Relaxed structures from a DFT study of Sr in place of Hf at the 180° domain wall on (100) in polar orthorhombic (Pca21) HfO2

They can include metastable forms and reference structures, such as a clean host or a free molecule. Learned potentials proposed many of the starting structures, and made any amorphous part.

The defect with the wall at one place (Hf63O128Sr, charge -2), relaxed in r2SCAN+rVV10:
192
Lattice="5.0433 5.0175 0 -5.0433 5.0175 0 0.0001 -0.3324 41.897" pbc="T T T"
O -1.288 3.883 0.116
O 3.755 3.883 0.116
O -3.846 6.078 0.494
O 1.198 6.078 0.494
Hf -0.206 2.422 1.141
Hf -0.206 7.44 1.141
Hf -2.685 4.745 1.472
Hf 2.359 4.745 1.472
O -1.016 5.827 2.091
O 4.027 5.827 2.091
O 1.086 3.385 2.493
O 1.086 8.402 2.493
O -1.44 3.409 2.712
O -1.44 8.426 2.712
O -3.458 5.771 3.189
O 1.586 5.771 3.189
Hf -0.189 4.773 3.759
Hf -0.189 9.791 3.759
Hf 2.349 2.412 4.09
Hf 2.349 7.429 4.09
O -0.885 1.44 4.635
O -0.885 6.458 4.635
O 1.097 3.795 5.117
O 1.097 8.812 5.117
O -1.426 3.796 5.306
O 3.617 3.796 5.305
O -3.39 6.457 5.823
O 1.653 6.457 5.822
Hf -0.164 2.441 6.378
Hf -0.163 7.459 6.378
Hf -2.675 4.771 6.711
Hf 2.368 4.771 6.711
O -0.845 5.749 7.212
O 4.197 5.75 7.212
O 1.117 3.401 7.74
O 1.117 8.419 7.739
O -1.404 3.406 7.907
O -1.405 8.423 7.907
O -3.356 5.76 8.435
O 1.687 5.759 8.435
Hf -0.143 4.774 8.992
Hf -0.143 9.791 8.992
Hf 2.386 2.439 9.33
Hf 2.386 7.456 9.33
O -0.817 1.47 9.809
O -0.819 6.487 9.808
O -3.908 3.821 10.349
O 1.135 3.821 10.35
O -1.388 3.81 10.512
O 3.656 3.812 10.51
O -3.337 6.48 11.042
O 1.707 6.48 11.041
Hf -0.122 2.456 11.609
Hf -0.122 7.473 11.608
Hf -2.636 4.787 11.947
Hf 2.405 4.787 11.948
O -0.801 0.744 12.413
O -0.798 5.758 12.409
O 1.154 3.408 12.957
O 1.155 8.426 12.956
O -1.365 3.425 13.124
O -1.367 8.439 13.117
O -3.318 5.774 13.641
O 1.723 5.774 13.641
Hf -0.104 4.784 14.23
Hf -0.102 9.8 14.226
Hf 2.423 2.447 14.562
Hf 2.427 7.468 14.566
O -0.783 1.476 15.028
O -0.792 6.494 15.016
O -3.865 3.838 15.56
O 1.173 3.831 15.559
O 3.699 3.819 15.728
O -1.349 3.809 15.752
O -3.32 6.482 16.239
O 1.725 6.477 16.224
Hf -0.078 7.486 16.845
Hf -0.081 2.466 16.86
Hf -2.598 4.815 17.199
Hf 2.438 4.8 17.167
O -0.779 5.784 17.625
O -0.817 0.781 17.66
O 1.198 3.438 18.156
O 1.198 8.447 18.161
O -1.331 8.427 18.348
O -1.309 3.472 18.404
O -3.371 5.849 18.81
O 1.706 5.83 18.785
Hf -0.031 4.829 19.478
Hf 4.962 4.791 19.471
Hf -2.552 2.451 19.822
Hf 2.421 2.458 19.793
O -0.721 1.479 20.339
O -1.015 6.315 20.291
O -3.76 3.902 20.723
O 1.132 3.755 20.792
O 3.63 3.95 20.902
O -1.301 3.759 21.138
O 1.704 6.301 21.238
O -3.356 6.474 21.53
Hf 0.008 2.431 22.227
Sr -0.028 7.456 22.224
Hf -2.529 4.828 22.338
Hf 2.465 4.84 22.32
O -1.426 1.279 23.071
O 1.274 3.628 23.416
O -1.429 6.077 23.445
O -3.643 3.772 23.63
O -1.142 3.601 23.73
O 3.739 3.777 23.821
O 0.929 1.263 24.105
O 1.207 6.095 24.053
Hf -2.395 2.341 24.723
Hf 2.551 2.368 24.729
Hf -0.04 4.828 24.956
Hf 0.085 9.723 25.043
O 3.439 5.787 25.737
O -1.694 5.797 25.812
O 1.297 3.396 26.09
O 1.326 8.34 26.15
O -1.202 3.39 26.348
O -1.206 8.381 26.375
O 0.825 0.707 26.843
O 0.8 5.747 26.799
Hf 2.576 4.739 27.306
Hf -2.448 4.715 27.364
Hf 0.064 2.39 27.631
Hf 0.063 7.401 27.668
O -1.717 6.388 28.319
O 3.302 6.411 28.272
O 1.322 3.741 28.743
O -3.726 3.741 28.781
O -1.192 3.754 28.957
O 3.841 3.768 28.96
O 0.772 1.405 29.473
O 0.792 6.407 29.474
Hf 2.595 2.387 29.946
Hf -2.441 2.377 29.95
Hf -4.962 4.72 30.284
Hf 0.08 4.717 30.282
O -1.732 5.72 30.88
O 3.309 5.718 30.875
O 1.343 3.371 31.383
O 1.346 8.381 31.389
O -1.176 3.352 31.56
O -1.178 8.371 31.563
O 0.787 0.693 32.093
O 0.785 5.709 32.093
Hf -2.425 4.736 32.566
Hf 2.617 4.737 32.567
Hf 0.103 2.4 32.904
Hf 0.103 7.418 32.904
O -1.722 6.427 33.479
O 3.322 6.428 33.476
O -3.679 3.765 33.998
O 1.365 3.763 33.995
O -1.157 3.773 34.169
O 3.886 3.773 34.17
O 0.808 1.423 34.696
O 0.81 6.439 34.695
Hf -2.407 2.401 35.186
Hf 2.636 2.4 35.186
Hf -4.918 4.731 35.52
Hf 0.125 4.731 35.519
O -1.689 5.736 36.089
O 3.354 5.736 36.089
O -3.655 3.378 36.601
O 1.388 3.379 36.6
O -1.135 3.377 36.791
O -1.136 8.395 36.791
O 0.847 0.715 37.275
O 0.847 5.732 37.275
Hf -2.386 4.761 37.808
Hf 2.657 4.762 37.807
Hf 0.152 2.4 38.139
Hf 0.152 7.418 38.139
O -1.622 1.4 38.723
O -1.622 6.418 38.723
O -3.641 3.763 39.195
O 1.402 3.763 39.195
O -1.124 3.788 39.415
O 3.919 3.788 39.415
O 0.977 1.347 39.821
O 0.978 6.364 39.821
Hf -2.395 2.426 40.426
Hf 2.648 2.426 40.426
Hf -4.875 4.749 40.757
Hf 0.168 4.749 40.757
O -1.237 1.093 41.418
O -1.237 6.11 41.418
O 1.25 3.289 41.792
O 1.25 8.307 41.792

The defect with the wall at one place (Hf63O128Sr, charge -2), relaxed in r2SCAN+rVV10:
192
Lattice="5.0433 5.0175 0 -5.0433 5.0175 0 0.0001 -0.3324 41.897" pbc="T T T"
O -1.278 3.874 0.116
O 3.765 3.874 0.117
O -3.838 6.061 0.509
O 1.205 6.061 0.509
Hf -0.217 2.39 1.143
Hf -0.217 7.408 1.143
Hf -2.696 4.703 1.482
Hf 2.347 4.703 1.482
O -1.025 5.787 2.088
O 4.018 5.787 2.088
O 1.071 3.334 2.499
O 1.072 8.352 2.499
O -1.459 3.36 2.712
O -1.459 8.378 2.712
O -3.476 5.711 3.196
O 1.567 5.711 3.196
Hf -0.211 4.715 3.763
Hf -0.211 9.733 3.763
Hf 2.322 2.355 4.095
Hf 2.322 7.373 4.095
O -0.916 1.375 4.632
O -0.917 6.393 4.632
O 1.061 3.725 5.123
O 1.061 8.742 5.123
O -1.46 3.727 5.305
O 3.583 3.728 5.305
O -3.423 6.384 5.822
O 1.62 6.384 5.822
Hf -0.208 2.356 6.38
Hf -0.208 7.374 6.38
Hf -2.722 4.689 6.712
Hf 2.321 4.689 6.712
O -0.89 5.66 7.208
O 4.153 5.66 7.208
O 1.067 3.308 7.742
O 1.067 8.325 7.741
O -1.46 3.312 7.904
O -1.46 8.329 7.903
O -3.413 5.66 8.433
O 1.63 5.66 8.434
Hf -0.201 4.667 8.992
Hf -0.201 9.685 8.992
Hf 2.325 2.337 9.331
Hf 2.325 7.354 9.33
O -0.882 1.361 9.802
O -0.884 6.378 9.801
O 1.065 3.706 10.353
O 1.066 8.723 10.351
O -1.455 3.697 10.506
O 3.588 3.699 10.504
O -3.402 6.363 11.037
O 1.642 6.363 11.037
Hf -0.201 2.324 11.606
Hf -0.2 7.341 11.605
Hf -2.717 4.658 11.946
Hf 2.325 4.658 11.945
O -0.871 5.619 12.399
O 4.166 5.624 12.403
O 1.069 3.269 12.959
O 1.071 8.286 12.955
O -1.455 3.281 13.112
O -1.456 8.297 13.103
O -3.402 5.627 13.638
O 1.639 5.623 13.644
Hf -0.196 4.63 14.226
Hf -0.194 9.645 14.22
Hf 2.329 2.307 14.557
Hf 2.334 7.318 14.563
O -0.866 1.327 15.008
O -0.877 6.351 14.992
O 1.07 3.676 15.569
O 1.074 8.692 15.559
O -1.448 3.647 15.724
O 3.591 3.67 15.711
O -3.403 6.325 16.235
O 1.656 6.325 16.244
Hf -0.188 2.284 16.841
Hf -0.192 7.304 16.832
Hf -2.704 4.636 17.18
Hf 2.328 4.628 17.181
O -0.835 5.557 17.565
O 4.146 5.598 17.625
O 1.082 3.239 18.174
O 1.08 8.256 18.157
O -1.451 8.237 18.297
O -1.443 3.259 18.358
O -3.411 5.628 18.816
O 1.632 5.605 18.878
Hf -0.175 9.595 19.445
Hf -0.179 4.58 19.456
Hf 2.335 2.281 19.788
Hf 2.395 7.282 19.811
O -0.999 6.203 20.14
O -0.715 1.353 20.207
O 1.157 8.702 20.728
O 1.051 3.643 20.844
O 3.536 3.74 20.846
O -1.429 3.605 21.082
O -3.363 6.316 21.532
O 1.981 6.253 21.481
Hf -0.173 2.208 22.094
Sr -0.145 7.141 22.16
Hf -2.78 4.594 22.396
Hf 2.413 4.557 22.393
O 4.24 5.449 22.902
O -1.145 5.366 23.184
O 1.092 3.259 23.433
O 1.207 8.362 23.63
O -1.338 2.92 23.763
O -1.494 8.315 23.847
O 1.415 5.679 24.069
O -3.631 5.766 24.129
Hf -0.19 4.458 24.679
Hf -0.13 9.591 24.737
Hf 2.28 7.222 25.044
Hf 2.35 2.222 25.056
O 3.674 5.831 25.739
O -1.324 5.842 25.781
O 1.261 3.658 26.122
O -3.796 3.68 26.172
O -1.255 3.378 26.353
O -1.239 8.403 26.411
O 1.288 1.195 26.768
O 1.292 6.219 26.754
Hf -2.331 4.86 27.328
Hf 2.704 4.858 27.331
Hf 0.146 2.546 27.666
Hf 0.148 7.561 27.686
O -1.506 1.432 28.345
O -1.508 6.445 28.37
O 1.43 3.875 28.744
O -3.608 3.878 28.768
O -1.088 3.862 28.964
O 3.951 3.864 28.986
O 0.921 1.504 29.467
O 0.937 6.51 29.466
Hf -2.329 2.478 29.953
Hf 2.708 2.476 29.957
Hf -4.858 4.841 30.292
Hf 0.18 4.841 30.289
O -1.623 5.824 30.91
O 3.42 5.827 30.908
O -3.604 3.458 31.383
O 1.436 3.465 31.376
O -1.082 3.448 31.563
O -1.083 8.466 31.571
O 0.889 0.785 32.096
O 0.884 5.801 32.095
Hf -2.338 4.81 32.578
Hf 2.703 4.813 32.576
Hf 0.182 2.482 32.907
Hf 0.182 7.499 32.909
O -1.634 1.482 33.489
O -1.634 6.497 33.491
O -3.604 3.832 34
O 1.44 3.83 33.996
O -1.086 3.839 34.173
O 3.957 3.84 34.176
O 0.879 1.483 34.699
O 0.882 6.499 34.699
Hf -2.337 2.457 35.194
Hf 2.705 2.456 35.194
Hf -4.853 4.792 35.525
Hf 0.19 4.792 35.524
O -1.632 5.784 36.096
O 3.411 5.784 36.096
O -3.601 3.422 36.603
O 1.442 3.423 36.602
O -1.079 3.422 36.79
O -1.079 8.44 36.791
O 0.902 0.756 37.28
O 0.901 5.773 37.28
Hf -2.339 4.792 37.811
Hf 2.704 4.792 37.812
Hf 0.193 2.432 38.142
Hf 0.193 7.45 38.143
O -1.583 1.434 38.719
O -1.583 6.452 38.719
O -3.602 3.785 39.199
O 1.442 3.785 39.199
O -1.089 3.813 39.413
O 3.954 3.813 39.414
O 1.008 1.36 39.826
O 1.008 6.377 39.826
Hf -2.364 2.443 40.425
Hf 2.679 2.442 40.425
Hf -4.844 4.756 40.763
Hf 0.199 4.756 40.763
O -1.223 1.085 41.406
O -1.223 6.103 41.406
O 1.26 3.273 41.795
O 1.26 8.29 41.795

The defect with the wall at one place (Hf63O128Sr, charge -2), relaxed in r2SCAN+rVV10:
192
Lattice="5.0433 5.0175 0 -5.0433 5.0175 0 0.0001 -0.3324 41.897" pbc="T T T"
O -1.289 3.878 0.118
O 3.754 3.878 0.118
O -3.848 6.076 0.493
O 1.196 6.076 0.493
Hf -0.206 2.423 1.146
Hf -0.206 7.441 1.146
Hf -2.689 4.747 1.475
Hf 2.354 4.747 1.475
O -1.027 5.835 2.089
O 4.016 5.835 2.089
O 1.074 3.399 2.496
O 1.074 8.417 2.496
O -1.45 3.418 2.716
O -1.45 8.436 2.716
O -3.471 5.787 3.187
O 1.572 5.787 3.187
Hf -0.209 4.796 3.763
Hf 4.834 4.796 3.763
Hf 2.325 2.434 4.094
Hf 2.325 7.451 4.094
O -0.908 1.465 4.633
O -0.908 6.483 4.633
O 1.071 3.823 5.12
O 1.071 8.841 5.12
O -1.457 3.826 5.306
O 3.586 3.826 5.306
O -3.423 6.489 5.822
O 1.62 6.489 5.822
Hf -0.198 2.477 6.381
Hf -0.198 7.495 6.381
Hf -2.712 4.804 6.714
Hf 2.331 4.804 6.715
O -0.886 5.788 7.209
O 4.156 5.789 7.209
O 1.073 3.443 7.744
O 1.073 8.461 7.743
O -1.447 3.447 7.907
O -1.447 8.464 7.906
O -3.399 5.804 8.433
O 1.644 5.804 8.434
Hf -0.194 4.826 8.994
Hf 4.849 4.826 8.994
Hf 2.332 2.49 9.333
Hf 2.332 7.507 9.332
O -0.869 1.525 9.805
O -0.87 6.543 9.805
O -3.966 3.878 10.352
O 1.078 3.879 10.353
O -1.448 3.87 10.507
O 3.594 3.872 10.506
O -3.397 6.543 11.041
O 1.647 6.543 11.041
Hf -0.187 2.522 11.61
Hf -0.186 7.539 11.609
Hf 2.339 4.849 11.949
Hf -2.703 4.849 11.95
O -0.868 0.808 12.405
O -0.862 5.821 12.402
O 1.079 3.48 12.964
O 1.081 8.496 12.961
O -1.439 3.491 13.115
O 3.603 3.49 13.107
O -3.382 5.845 13.642
O 1.66 5.841 13.647
Hf -0.186 4.865 14.229
Hf 4.859 4.863 14.224
Hf 2.341 2.536 14.561
Hf 2.345 7.546 14.567
O -0.849 1.568 15.012
O -0.859 6.592 14.997
O -3.955 3.922 15.563
O 1.085 3.924 15.574
O -1.439 3.897 15.723
O 3.6 3.918 15.713
O 1.65 1.565 16.241
O 1.666 6.582 16.253
Hf -0.17 2.559 16.845
Hf -0.176 7.578 16.839
Hf -2.688 4.902 17.182
Hf 2.346 4.893 17.19
O -0.878 0.855 17.625
O -0.821 5.83 17.565
O 1.093 3.525 18.187
O 1.092 8.543 18.168
O 3.609 3.505 18.302
O -1.427 3.541 18.351
O -3.379 5.922 18.82
O 1.66 5.897 18.885
Hf 4.884 4.893 19.448
Hf -0.17 4.893 19.453
Hf -2.64 2.576 19.809
Hf 2.35 2.579 19.801
O -0.96 6.538 20.129
O -0.69 1.676 20.205
O -3.859 4.023 20.735
O 3.545 4.084 20.843
O 1.072 3.977 20.859
O -1.414 3.942 21.039
O 2 6.606 21.505
O 1.708 1.633 21.56
Hf -0.165 2.578 22.078
Sr -0.141 7.533 22.142
Hf -2.739 4.906 22.422
Hf 2.42 4.896 22.396
O -0.766 0.818 22.908
O -1.058 5.72 23.099
O 1.077 3.593 23.468
O -1.398 3.364 23.696
O -3.868 3.693 23.655
O 3.54 3.699 23.836
O 1.546 5.983 24.117
O -3.48 6.039 24.184
Hf -0.152 -0.036 24.731
Hf -0.201 4.897 24.67
Hf -2.753 2.591 25.039
Hf 2.34 2.613 25.055
O -0.978 1.567 25.696
O -0.935 6.601 25.668
O 1.083 3.947 26.129
O -3.978 3.967 26.181
O -1.449 3.988 26.334
O 3.609 3.969 26.419
O 1.494 1.539 26.791
O 1.506 6.548 26.772
Hf -0.176 2.618 27.317
Hf -0.169 7.619 27.337
Hf -2.733 4.939 27.666
Hf 2.323 4.942 27.666
O -1.313 1.294 28.395
O -1.321 6.305 28.393
O 1.231 3.491 28.74
O 1.238 8.5 28.756
O -1.267 3.765 28.956
O 3.775 3.758 28.992
O -3.742 5.939 29.366
O 1.303 5.948 29.365
Hf -2.348 2.302 29.946
Hf -2.355 7.315 29.951
Hf 0.126 4.623 30.274
Hf 0.126 9.634 30.285
O -1.519 5.729 30.965
O 3.525 5.732 30.968
O 1.411 3.286 31.347
O 1.414 8.3 31.356
O -1.108 3.3 31.569
O -1.111 8.317 31.583
O -4.124 5.667 32.059
O 0.913 5.664 32.057
Hf -2.35 4.683 32.568
Hf 2.691 4.685 32.568
Hf 0.162 2.316 32.897
Hf 0.164 7.333 32.901
O -1.637 6.351 33.513
O 3.405 6.353 33.512
O -3.628 3.7 33.976
O 1.414 3.698 33.973
O -1.104 3.711 34.172
O 3.938 3.711 34.177
O 0.876 1.356 34.683
O 0.879 6.372 34.684
Hf -2.359 2.356 35.192
Hf -2.361 7.372 35.191
Hf -4.879 4.683 35.517
Hf 0.164 4.683 35.516
O -1.638 5.696 36.1
O 3.405 5.697 36.1
O -3.622 3.34 36.593
O 1.422 3.341 36.592
O -1.105 3.338 36.793
O -1.105 8.356 36.794
O 0.884 0.684 37.271
O 0.883 5.701 37.271
Hf -2.356 4.729 37.811
Hf 2.686 4.729 37.811
Hf 0.176 2.363 38.139
Hf 0.176 7.381 38.139
O -1.6 1.371 38.728
O -1.6 6.388 38.728
O -3.627 3.738 39.19
O 1.416 3.738 39.189
O -1.108 3.762 39.415
O 3.936 3.762 39.415
O 0.996 1.323 39.82
O 0.996 6.34 39.82
Hf -2.386 2.412 40.429
Hf 2.657 2.412 40.429
Hf -4.871 4.737 40.758
Hf 0.172 4.737 40.758
O -1.228 1.084 41.418
O -1.228 6.102 41.418
O 1.254 3.282 41.79
O 1.254 8.299 41.79
